Relaxed structures from a DFT study of an O vacancy in amorphous In-Zn oxide (In:Zn = 1:1)

They can include metastable forms and reference structures, such as a clean host or a free molecule. Learned potentials proposed many of the starting structures, and made any amorphous part.

A periodic cell (In36O89Zn36), relaxed in HSE06:
161
Lattice="12.7562 0 0 0 12.7562 0 0 0 12.7562" pbc="T T T"
O 0.459 7.109 0.177
In 8.96 0.946 0.338
In 4.69 7.685 0.299
O 10.923 12.321 0.336
O 6.84 1.646 0.648
O 2.117 3.827 0.61
O 6.944 7.417 0.725
O 3.942 11.116 0.695
O 3.468 1.05 0.866
Zn 4.072 4.417 0.94
In 5.475 12.722 0.931
In 10.805 4.184 1.015
O 10.288 6.206 1.036
In 11.154 10.347 1.086
In 2.052 12.228 1.105
O 10.402 2.166 1.237
O 0.648 10.447 1.192
O 6.689 10.936 1.23
O 3.62 6.198 1.303
O 9.233 9.547 1.283
Zn 11.779 0.778 1.585
O 7.641 4.805 1.678
Zn 6.746 3.134 1.916
O 0.814 1.304 1.967
O 8.697 0.257 2.236
Zn 5.087 10.253 2.241
In 0.132 6.78 2.312
O 4.955 8.334 2.272
O 4.838 3.392 2.442
O 12.612 4.686 2.394
O 11.775 8.524 2.405
In 1.474 3.377 2.504
In 8.319 11.038 2.636
Zn 3.904 1.716 2.685
In 6.841 7.371 2.836
O 1.769 7.945 2.936
O 5.065 0.237 3.065
In 3.572 7.041 3.221
In 0.893 9.783 3.158
O 10.421 10.659 3.228
O 10.233 3.784 3.292
In 9.853 8.589 3.332
O 1.978 11.708 3.304
In 9.693 1.703 3.405
Zn 8.619 4.878 3.362
O 8.771 6.818 3.517
O 7.667 9.217 3.536
O 11.464 0.458 3.621
O 7.58 2.391 3.582
O 5.391 6.078 3.876
Zn 6.721 0.593 3.966
O 2.458 2.065 3.969
O 2.52 4.857 4.023
In 0.762 0.712 4.073
Zn 4.512 4.31 4.086
O 4.889 10.35 4.137
Zn 3.763 11.829 4.35
In 11.759 4.524 4.45
O 12.676 6.414 4.545
O 7.707 11.78 4.558
Zn 11.238 11.502 4.739
O 0.109 2.759 5.006
O 12.731 9.698 4.978
In 6.621 9.951 5.258
O 8.374 4.84 5.365
Zn 1.765 6.333 5.43
O 3.402 7.436 5.533
O 10.085 8.336 5.525
O 9.487 1.614 5.587
In 7.724 2.896 5.605
Zn 8.733 6.838 5.565
Zn 11.989 7.943 5.64
In 2.159 3.344 5.726
Zn 5.246 6.75 5.698
O 6.878 7.8 5.781
O 4.409 3.369 5.865
O 0.477 12.372 5.886
O 6.677 1.077 5.956
O 3.607 12.682 6.117
Zn 4.813 1.452 6.317
Zn 11.26 2.282 6.258
Zn 1.047 10.433 6.343
O 11.041 4.281 6.444
In 8.48 12.513 6.437
O 10.437 11.504 6.51
O 1.616 5.025 6.866
O 7.991 10.476 6.916
Zn 1.903 0.347 6.997
Zn 9.739 9.624 7.004
O 5.291 9.998 6.963
Zn 3.813 8.68 7.097
O 12.551 7.142 7.319
Zn 9.28 4.509 7.414
In 5.345 4.637 7.408
O 2.645 10.243 7.368
O 2.012 2.23 7.53
O 7.098 3.471 7.497
Zn 12.402 5.23 7.453
Zn 6.998 6.829 7.49
O 8.884 6.36 7.693
O 11.462 1.354 7.91
In 4.351 11.599 7.986
In 11.868 12.01 7.981
O 12.724 10.102 8.052
O 4.877 0.971 8.292
Zn 6.784 9.887 8.275
O 8.216 0.46 8.488
Zn 6.727 1.82 8.517
Zn 1.974 4.737 8.786
O 1.022 12.702 8.758
Zn 3.55 2.189 8.936
O 3.925 4.122 8.868
O 4.185 7.828 8.883
O 7.28 8.171 8.892
O 10.171 9.036 8.921
In 12.113 8.222 8.972
In 0.419 2.042 9.114
O 9.622 3.528 9.147
O 0.044 4.117 9.052
Zn 1.677 10.257 9.082
In 9.944 1.355 9.492
O 5.883 11.093 9.453
In 9.102 7.232 9.632
O 3.191 11.253 9.906
O 10.949 12.04 9.892
O 6.579 2.835 10.134
O 11.142 6.568 10.142
O 1.078 8.65 10.149
In 5.933 7.413 10.184
O 2.285 1.932 10.418
Zn 8.044 4.005 10.375
In 2.836 7.459 10.382
In 7.377 12.226 10.372
In 11.16 4.217 10.488
O 7.491 5.935 10.547
Zn 10.213 10.323 10.505
Zn 2.073 12.729 10.478
O 11.685 1.921 10.649
O 2.157 5.514 10.578
Zn 4.162 4.633 10.731
O 8.669 0.937 11.123
O 8.443 10.65 11.176
O 4.591 6.426 11.338
In 4.583 10.73 11.379
Zn 11.963 0.052 11.463
O 5.792 9.021 11.649
O 5.64 12.678 11.582
Zn 5.966 2.088 11.718
O 9.108 7.774 11.692
O 9.384 4.292 11.876
O 11.605 9.361 11.937
O 3.051 8.798 12.023
O 1.037 12.332 12.007
O 4.518 3.379 12.098
O 12.147 4.59 12.221
In 11.148 7.226 12.199
Zn 2.81 2.32 12.271
Zn 1.182 5.224 12.279
In 0.991 9.105 12.325
In 7.756 9.286 12.598
In 8.307 5.946 12.747
